Relaxed surfaces of Pr3Pt3Sb4 (I-43d)

Miller indices refer to the conventional cell with roughly a = 10.0 Å. A slab's termination, or an adsorbate's site, needn't be the most stable one. Unless it was free, the lattice is the bulk crystal's, which may come from another functional.

A (110) slab (12 Pr, 12 Pt and 16 Sb atoms), relaxed in RPBE:
40
Lattice="8.7493 0 0 -2.9164 8.2489 0 0 0 29.8476" pbc="T T F"
Sb 5.29 3.635 8.139
Sb 0.987 1.451 8.728
Pt -0.916 3.407 8.874
Pr 2.021 4.587 8.946
Pt 3.507 2.055 9.512
Pr -2.175 6.345 9.672
Sb 0.994 7.564 10.002
Pr 6.462 1.482 10.624
Pt 3.577 6.682 10.602
Sb 4.442 4.112 11.268
Sb -0.019 4.091 11.393
Pt -0.676 6.695 12.191
Pr 2.281 1.533 12.256
Sb 5.448 7.597 12.522
Pr 2.207 6.154 13.147
Pt -0.653 2.051 13.155
Sb 5.426 1.425 13.805
Pr 6.622 4.651 14.03
Pt 3.71 3.579 14.086
Sb 1.047 3.397 14.925
Sb -0.411 7.522 14.922
Pr 8.08 0.527 15.818
Pt 2.252 7.704 15.761
Sb 3.967 5.549 16.043
Pr 3.666 2.03 16.7
Pt -2.111 6.175 16.692
Sb 6.906 3.472 17.325
Pr 0.823 5.657 17.591
Pt 0.782 2.57 17.657
Sb -1.478 8.216 18.454
Sb 2.984 8.236 18.579
Pt 5.035 2.557 19.246
Pr 5.004 5.606 19.224
Sb 2.453 3.439 19.846
Pr -0.717 2.221 20.176
Pt 2.049 6.179 20.335
Pr 3.48 0.463 20.901
Pt -2.374 7.531 20.973
Sb -0.472 5.576 21.12
Sb 3.831 7.759 21.709

A (110) slab with H added as an adsorbate (1 H, 12 Pr, 12 Pt and 16 Sb atoms), relaxed in RPBE with the first 31 atoms held:
41
Lattice="8.7493 0 0 -2.9164 8.2489 0 0 0 29.8476" pbc="T T F"
Sb 5.29 3.635 6.889
Sb 0.987 1.451 7.478
Pt -0.916 3.407 7.624
Pr 2.021 4.587 7.696
Pt 3.507 2.055 8.262
Pr -2.175 6.345 8.422
Sb 0.994 7.564 8.752
Pr 6.462 1.482 9.374
Pt 3.577 6.682 9.352
Sb 4.442 4.112 10.018
Sb -0.019 4.091 10.143
Pt -0.676 6.695 10.941
Pr 2.281 1.533 11.006
Sb 5.448 7.597 11.272
Pt -0.653 2.051 11.905
Pr 2.207 6.154 11.897
Sb 5.426 1.425 12.555
Pt 3.71 3.579 12.836
Pr 6.622 4.651 12.78
Sb 1.047 3.397 13.675
Sb -0.411 7.522 13.672
Pt 2.252 7.704 14.511
Pr 8.08 0.527 14.568
Sb 3.967 5.549 14.793
Pt -2.111 6.175 15.442
Pr 3.666 2.03 15.45
Sb 6.906 3.472 16.075
Pr 0.823 5.657 16.341
Pt 0.782 2.57 16.407
Sb -1.478 8.216 17.204
Sb 2.984 8.236 17.329
Pt 5.069 2.56 17.96
Pr 5.03 5.612 18.004
Sb 2.507 3.458 18.543
Pr -0.624 2.28 18.994
Pt 1.907 6.11 19.076
Pr 3.463 0.501 19.704
Sb -0.648 5.627 19.813
Pt -2.339 7.756 19.849
Sb 3.758 7.727 20.3
H 1.015 0.992 20.551

A (110) slab with H added as an adsorbate (1 H, 12 Pr, 12 Pt and 16 Sb atoms), relaxed in RPBE with the first 31 atoms held:
41
Lattice="8.7493 0 0 -2.9164 8.2489 0 0 0 29.8476" pbc="T T F"
Sb 5.29 3.635 6.889
Sb 0.987 1.451 7.478
Pt -0.916 3.407 7.624
Pr 2.021 4.587 7.696
Pt 3.507 2.055 8.262
Pr -2.175 6.345 8.422
Sb 0.994 7.564 8.752
Pr 6.462 1.482 9.374
Pt 3.577 6.682 9.352
Sb 4.442 4.112 10.018
Sb -0.019 4.091 10.143
Pt -0.676 6.695 10.941
Pr 2.281 1.533 11.006
Sb 5.448 7.597 11.272
Pt -0.653 2.051 11.905
Pr 2.207 6.154 11.897
Sb 5.426 1.425 12.555
Pt 3.71 3.579 12.836
Pr 6.622 4.651 12.78
Sb 1.047 3.397 13.675
Sb -0.411 7.522 13.672
Pt 2.252 7.704 14.511
Pr 8.08 0.527 14.568
Sb 3.967 5.549 14.793
Pt -2.111 6.175 15.442
Pr 3.666 2.03 15.45
Sb 6.906 3.472 16.075
Pr 0.823 5.657 16.341
Pt 0.782 2.57 16.407
Sb -1.478 8.216 17.204
Sb 2.984 8.236 17.329
Pr 5.04 5.537 18
Pt 5.183 2.495 18.255
Sb 2.459 3.417 18.527
Pr -0.644 2.243 19.001
Pt 2.111 6.186 19.081
H 5.699 3.533 19.453
Pr 3.506 0.461 19.66
Pt -2.313 7.479 19.716
Sb -0.389 5.543 19.885
Sb 3.912 7.721 20.465

A (110) slab with H added as an adsorbate (1 H, 12 Pr, 12 Pt and 16 Sb atoms), relaxed in RPBE with the first 31 atoms held:
41
Lattice="8.7493 0 0 -2.9164 8.2489 0 0 0 29.8476" pbc="T T F"
Sb 5.29 3.635 6.889
Sb 0.987 1.451 7.478
Pt -0.916 3.407 7.624
Pr 2.021 4.587 7.696
Pt 3.507 2.055 8.262
Pr -2.175 6.345 8.422
Sb 0.994 7.564 8.752
Pr 6.462 1.482 9.374
Pt 3.577 6.682 9.352
Sb 4.442 4.112 10.018
Sb -0.019 4.091 10.143
Pt -0.676 6.695 10.941
Pr 2.281 1.533 11.006
Sb 5.448 7.597 11.272
Pt -0.653 2.051 11.905
Pr 2.207 6.154 11.897
Sb 5.426 1.425 12.555
Pt 3.71 3.579 12.836
Pr 6.622 4.651 12.78
Sb 1.047 3.397 13.675
Sb -0.411 7.522 13.672
Pt 2.252 7.704 14.511
Pr 8.08 0.527 14.568
Sb 3.967 5.549 14.793
Pt -2.111 6.175 15.442
Pr 3.666 2.03 15.45
Sb 6.906 3.472 16.075
Pr 0.823 5.657 16.341
Pt 0.782 2.57 16.407
Sb -1.478 8.216 17.204
Sb 2.984 8.236 17.329
Pr 5.049 5.578 17.967
Pt 5.232 2.647 18.154
Sb 2.447 3.441 18.512
Pr -0.671 2.17 19.003
Pt 2.187 6.198 19.105
Pr 3.584 0.503 19.62
Pt -2.188 7.402 19.719
H 5.386 2.525 19.811
Sb -0.279 5.515 19.94
Sb 4.042 7.627 20.519

A (110) slab with CH3 added as an adsorbate (1 C, 3 H, 12 Pr, 12 Pt and 16 Sb atoms), relaxed in RPBE with the first 31 atoms held:
44
Lattice="8.7493 0 0 -2.9164 8.2489 0 0 0 29.8476" pbc="T T F"
Sb 5.29 3.635 6.889
Sb 0.987 1.451 7.478
Pt -0.916 3.407 7.624
Pr 2.021 4.587 7.696
Pt 3.507 2.055 8.262
Pr -2.175 6.345 8.422
Sb 0.994 7.564 8.752
Pr 6.462 1.482 9.374
Pt 3.577 6.682 9.352
Sb 4.442 4.112 10.018
Sb -0.019 4.091 10.143
Pt -0.676 6.695 10.941
Pr 2.281 1.533 11.006
Sb 5.448 7.597 11.272
Pt -0.653 2.051 11.905
Pr 2.207 6.154 11.897
Sb 5.426 1.425 12.555
Pt 3.71 3.579 12.836
Pr 6.622 4.651 12.78
Sb 1.047 3.397 13.675
Sb -0.411 7.522 13.672
Pt 2.252 7.704 14.511
Pr 8.08 0.527 14.568
Sb 3.967 5.549 14.793
Pt -2.111 6.175 15.442
Pr 3.666 2.03 15.45
Sb 6.906 3.472 16.075
Pr 0.823 5.657 16.341
Pt 0.782 2.57 16.407
Sb -1.478 8.216 17.204
Sb 2.984 8.236 17.329
Pt 5.017 2.585 17.977
Pr 4.995 5.63 18.006
Sb 2.429 3.448 18.608
Pr -0.738 2.17 18.907
Pt 2.036 6.145 19.07
Pr 3.479 0.464 19.618
Pt -2.419 7.565 19.759
Sb -0.519 5.547 19.997
Sb 3.776 7.773 20.48
C -0.238 5.287 22.195
H 0.498 4.491 22.358
H -1.203 5.014 22.636
H 0.128 6.219 22.641

A (110) slab with CH3 added as an adsorbate (1 C, 3 H, 12 Pr, 12 Pt and 16 Sb atoms), relaxed in RPBE with the first 31 atoms held:
44
Lattice="8.7493 0 0 -2.9164 8.2489 0 0 0 29.8476" pbc="T T F"
Sb 5.29 3.635 6.889
Sb 0.987 1.451 7.478
Pt -0.916 3.407 7.624
Pr 2.021 4.587 7.696
Pt 3.507 2.055 8.262
Pr -2.175 6.345 8.422
Sb 0.994 7.564 8.752
Pr 6.462 1.482 9.374
Pt 3.577 6.682 9.352
Sb 4.442 4.112 10.018
Sb -0.019 4.091 10.143
Pt -0.676 6.695 10.941
Pr 2.281 1.533 11.006
Sb 5.448 7.597 11.272
Pt -0.653 2.051 11.905
Pr 2.207 6.154 11.897
Sb 5.426 1.425 12.555
Pt 3.71 3.579 12.836
Pr 6.622 4.651 12.78
Sb 1.047 3.397 13.675
Sb -0.411 7.522 13.672
Pt 2.252 7.704 14.511
Pr 8.08 0.527 14.568
Sb 3.967 5.549 14.793
Pt -2.111 6.175 15.442
Pr 3.666 2.03 15.45
Sb 6.906 3.472 16.075
Pr 0.823 5.657 16.341
Pt 0.782 2.57 16.407
Sb -1.478 8.216 17.204
Sb 2.984 8.236 17.329
Pt 5.073 2.569 17.965
Pr 5.081 5.653 18.018
Sb 2.505 3.471 18.534
Pr -0.645 2.265 18.949
Pt 1.981 6.141 19.06
Pr 3.476 0.533 19.737
Sb -0.577 5.645 19.696
Pt -2.298 7.869 19.922
Sb 3.802 7.769 20.321
C 1.514 0.493 21.74
H 1.827 1.557 21.671
H -0.554 8.143 22.133
H 0.759 0.469 22.536

A (110) slab with C added as an adsorbate (1 C, 12 Pr, 12 Pt and 16 Sb atoms), relaxed in RPBE with the first 31 atoms held:
41
Lattice="8.7493 0 0 -2.9164 8.2489 0 0 0 29.8476" pbc="T T F"
Sb 5.29 3.635 6.889
Sb 0.987 1.451 7.478
Pt -0.916 3.407 7.624
Pr 2.021 4.587 7.696
Pt 3.507 2.055 8.262
Pr -2.175 6.345 8.422
Sb 0.994 7.564 8.752
Pr 6.462 1.482 9.374
Pt 3.577 6.682 9.352
Sb 4.442 4.112 10.018
Sb -0.019 4.091 10.143
Pt -0.676 6.695 10.941
Pr 2.281 1.533 11.006
Sb 5.448 7.597 11.272
Pt -0.653 2.051 11.905
Pr 2.207 6.154 11.897
Sb 5.426 1.425 12.555
Pt 3.71 3.579 12.836
Pr 6.622 4.651 12.78
Sb 1.047 3.397 13.675
Sb -0.411 7.522 13.672
Pt 2.252 7.704 14.511
Pr 8.08 0.527 14.568
Sb 3.967 5.549 14.793
Pt -2.111 6.175 15.442
Pr 3.666 2.03 15.45
Sb 6.906 3.472 16.075
Pr 0.823 5.657 16.341
Pt 0.782 2.57 16.407
Sb -1.478 8.216 17.204
Sb 2.984 8.236 17.329
Pt 5.167 2.514 18.039
Pr 4.948 5.615 18.068
Sb 2.566 3.081 18.55
Pr -0.641 2.387 19.017
C 2.809 6.958 19.102
Pt 1.592 5.411 19.228
Pr 3.63 0.191 19.714
Pt -2.424 7.657 19.736
Sb -0.835 5.539 20.269
Sb 3.92 7.917 20.765

A (110) slab with C added as an adsorbate (1 C, 12 Pr, 12 Pt and 16 Sb atoms), relaxed in RPBE with the first 31 atoms held:
41
Lattice="8.7493 0 0 -2.9164 8.2489 0 0 0 29.8476" pbc="T T F"
Sb 5.29 3.635 6.889
Sb 0.987 1.451 7.478
Pt -0.916 3.407 7.624
Pr 2.021 4.587 7.696
Pt 3.507 2.055 8.262
Pr -2.175 6.345 8.422
Sb 0.994 7.564 8.752
Pr 6.462 1.482 9.374
Pt 3.577 6.682 9.352
Sb 4.442 4.112 10.018
Sb -0.019 4.091 10.143
Pt -0.676 6.695 10.941
Pr 2.281 1.533 11.006
Sb 5.448 7.597 11.272
Pt -0.653 2.051 11.905
Pr 2.207 6.154 11.897
Sb 5.426 1.425 12.555
Pt 3.71 3.579 12.836
Pr 6.622 4.651 12.78
Sb 1.047 3.397 13.675
Sb -0.411 7.522 13.672
Pt 2.252 7.704 14.511
Pr 8.08 0.527 14.568
Sb 3.967 5.549 14.793
Pt -2.111 6.175 15.442
Pr 3.666 2.03 15.45
Sb 6.906 3.472 16.075
Pr 0.823 5.657 16.341
Pt 0.782 2.57 16.407
Sb -1.478 8.216 17.204
Sb 2.984 8.236 17.329
Pt 5.068 2.609 17.973
Pr 5.067 5.664 18.041
Sb 2.49 3.459 18.555
Pr -0.724 2.226 19.028
Pt 2.131 6.169 19.075
Pr 3.57 0.509 19.645
Pt -2.1 7.605 19.797
Sb -0.392 5.512 19.858
C 8.088 0.226 20.609
Sb 3.417 7.501 21.098

A (110) slab (12 Pr, 12 Pt and 16 Sb atoms), relaxed in RPBE with the first 31 atoms held:
40
Lattice="8.7493 0 0 -2.9164 8.2489 0 0 0 29.8476" pbc="T T F"
Sb 5.29 3.635 6.889
Sb 0.987 1.451 7.478
Pt -0.916 3.407 7.624
Pr 2.021 4.587 7.696
Pt 3.507 2.055 8.262
Pr -2.175 6.345 8.422
Sb 0.994 7.564 8.752
Pr 6.462 1.482 9.374
Pt 3.577 6.682 9.352
Sb 4.442 4.112 10.018
Sb -0.019 4.091 10.143
Pt -0.676 6.695 10.941
Pr 2.281 1.533 11.006
Sb 5.448 7.597 11.272
Pt -0.653 2.051 11.905
Pr 2.207 6.154 11.897
Sb 5.426 1.425 12.555
Pt 3.71 3.579 12.836
Pr 6.622 4.651 12.78
Sb 1.047 3.397 13.675
Sb -0.411 7.522 13.672
Pt 2.252 7.704 14.511
Pr 8.08 0.527 14.568
Sb 3.967 5.549 14.793
Pt -2.111 6.175 15.442
Pr 3.666 2.03 15.45
Sb 6.906 3.472 16.075
Pr 0.823 5.657 16.341
Pt 0.782 2.57 16.407
Sb -1.478 8.216 17.204
Sb 2.984 8.236 17.329
Pt 5.036 2.558 17.992
Pr 5.005 5.607 17.976
Sb 2.453 3.433 18.598
Pr -0.717 2.226 18.924
Pt 2.05 6.175 19.082
Pr 3.484 0.454 19.655
Pt -2.365 7.528 19.724
Sb -0.468 5.567 19.876
Sb 3.837 7.76 20.452
